Relaxed structures: Im-3m Li(110) on Fm-3m YSe(100)

10 cells of Li(110) on 5 of YSe(100), with [1-13] along [001]; the film is strained by −0.1% and −3.4% in the plane and +0.7% along its normal. The learned potential PET-MAD placed the film on the substrate, for up to three pairs of terminations. DFT then relaxed up to 6 Å on each side of the interface, with the rest of the substrate held and the rest of the film rigid, and the same atoms of each slab alone.

The interface (Li50Se25Y25), relaxed in r2SCAN+rVV10:
100
Lattice="4.0599 4.0599 0 -12.1796 8.1197 0 0 0 38.4" pbc="T T F"
Se -2.03 2.028 7.244
Se -6.09 6.088 7.244
Se -2.03 6.088 7.244
Se -10.15 10.147 7.244
Se -6.09 10.147 7.244
Y -4.06 4.057 7.641
Y 0 4.057 7.641
Y -8.12 8.117 7.641
Y -4.06 8.117 7.641
Y -8.12 12.177 7.641
Y -2.03 2.024 10.218
Y -6.09 6.083 10.218
Y -2.03 6.083 10.218
Y -10.149 10.143 10.218
Y -6.09 10.143 10.218
Se -4.061 4.055 10.364
Se -0.001 4.055 10.364
Se -8.121 8.115 10.364
Se -4.061 8.115 10.364
Se -8.121 12.175 10.364
Y 0 0 13.156
Se -2.03 2.03 13.156
Se 2.03 2.03 13.156
Y -4.06 4.06 13.156
Y 0 4.06 13.156
Se -6.09 6.09 13.156
Se -2.03 6.09 13.156
Y -8.12 8.12 13.156
Y -4.06 8.12 13.156
Se -6.09 10.15 13.156
Se -8.131 8.121 15.95
Se -4.041 4.072 15.953
Se 0.01 4.074 15.954
Se -4.065 8.114 16.005
Se -8.119 12.173 15.95
Y -2.008 6.104 16.124
Y -2.006 2.03 16.215
Y 2.018 2.04 16.224
Y -6.1 6.088 16.171
Y -6.1 10.144 16.155
Y 0.015 0.047 18.716
Y -4.011 4.093 18.712
Y 0.025 4.072 18.724
Y -8.191 8.065 18.707
Y -4.057 8.124 18.827
Se -1.981 6.118 19.003
Se -6.084 6.092 19.123
Se -6.169 10.107 19.069
Se -2.024 2.049 19.219
Se -10.106 10.181 19.234
Li -2.357 5.647 21.422
Li 0.398 6.323 21.443
Li -8.144 9.968 21.354
Li 2.122 4.003 21.523
Li -9.43 6.367 21.454
Li -6.641 7.3 21.539
Li -0.891 2.93 21.639
Li -5.257 4.928 21.644
Li -10.857 9.041 21.594
Li -3.882 8.029 22.224
Li -2.921 3.984 23.84
Li -0.049 4.766 23.834
Li -8.9 8.144 23.778
Li -7.747 11.383 23.842
Li -1.662 7.214 24.026
Li -6.107 8.932 24.012
Li -1.272 1.522 24.082
Li 1.586 2.423 24.084
Li -7.313 5.779 24.128
Li -4.546 6.331 24.166
Li -3.467 2.382 26.445
Li -0.625 3.194 26.445
Li 2.217 4.006 26.445
Li -5.091 4.818 26.445
Li -2.249 5.63 26.445
Li -9.557 6.442 26.445
Li -6.715 7.254 26.445
Li -3.873 8.066 26.445
Li -11.181 8.878 26.445
Li -8.339 9.69 26.445
Li -1.235 1.578 28.869
Li 1.607 2.39 28.869
Li -2.859 4.014 28.869
Li -0.017 4.825 28.869
Li -7.325 5.638 28.869
Li -4.483 6.449 28.869
Li -1.641 7.261 28.869
Li -8.949 8.073 28.869
Li -6.107 8.885 28.869
Li -7.731 11.321 28.869
Li -3.484 2.402 31.236
Li -0.642 3.214 31.236
Li 2.2 4.026 31.236
Li -5.108 4.838 31.236
Li -2.266 5.65 31.236
Li -9.574 6.462 31.236
Li -6.732 7.274 31.236
Li -3.89 8.086 31.236
Li -11.198 8.898 31.236
Li -8.356 9.71 31.236

The strained slab of Im-3m Li(110) alone (Li50), relaxed in r2SCAN+rVV10:
50
Lattice="4.0599 4.0599 0 -12.1796 8.1197 0 0 0 23.04" pbc="T T F"
Li -3.462 2.395 6.732
Li -0.62 3.207 6.732
Li 2.222 4.019 6.732
Li -5.086 4.831 6.732
Li -2.244 5.643 6.732
Li -9.552 6.455 6.732
Li -6.71 7.267 6.732
Li -3.868 8.079 6.732
Li -11.175 8.891 6.732
Li -8.334 9.703 6.732
Li -1.214 1.571 9.097
Li 1.628 2.383 9.097
Li -2.838 4.007 9.097
Li 0.004 4.819 9.097
Li -7.303 5.631 9.097
Li -4.462 6.443 9.097
Li -1.62 7.255 9.097
Li -8.927 8.067 9.097
Li -6.085 8.879 9.097
Li -7.709 11.315 9.097
Li -3.444 2.374 11.517
Li -0.602 3.186 11.517
Li 2.24 3.998 11.517
Li -5.068 4.81 11.517
Li -2.226 5.622 11.517
Li -9.534 6.434 11.517
Li -6.692 7.246 11.517
Li -3.85 8.058 11.517
Li -11.158 8.87 11.517
Li -8.316 9.682 11.517
Li -1.212 1.57 13.941
Li 1.63 2.382 13.941
Li -2.836 4.006 13.941
Li 0.006 4.817 13.941
Li -7.302 5.63 13.941
Li -4.46 6.441 13.941
Li -1.618 7.253 13.941
Li -8.926 8.065 13.941
Li -6.084 8.877 13.941
Li -7.708 11.313 13.941
Li -3.461 2.394 16.308
Li -0.619 3.206 16.308
Li 2.223 4.018 16.308
Li -5.085 4.83 16.308
Li -2.243 5.642 16.308
Li -9.55 6.454 16.308
Li -6.709 7.266 16.308
Li -3.867 8.078 16.308
Li -11.175 8.89 16.308
Li -8.333 9.702 16.308
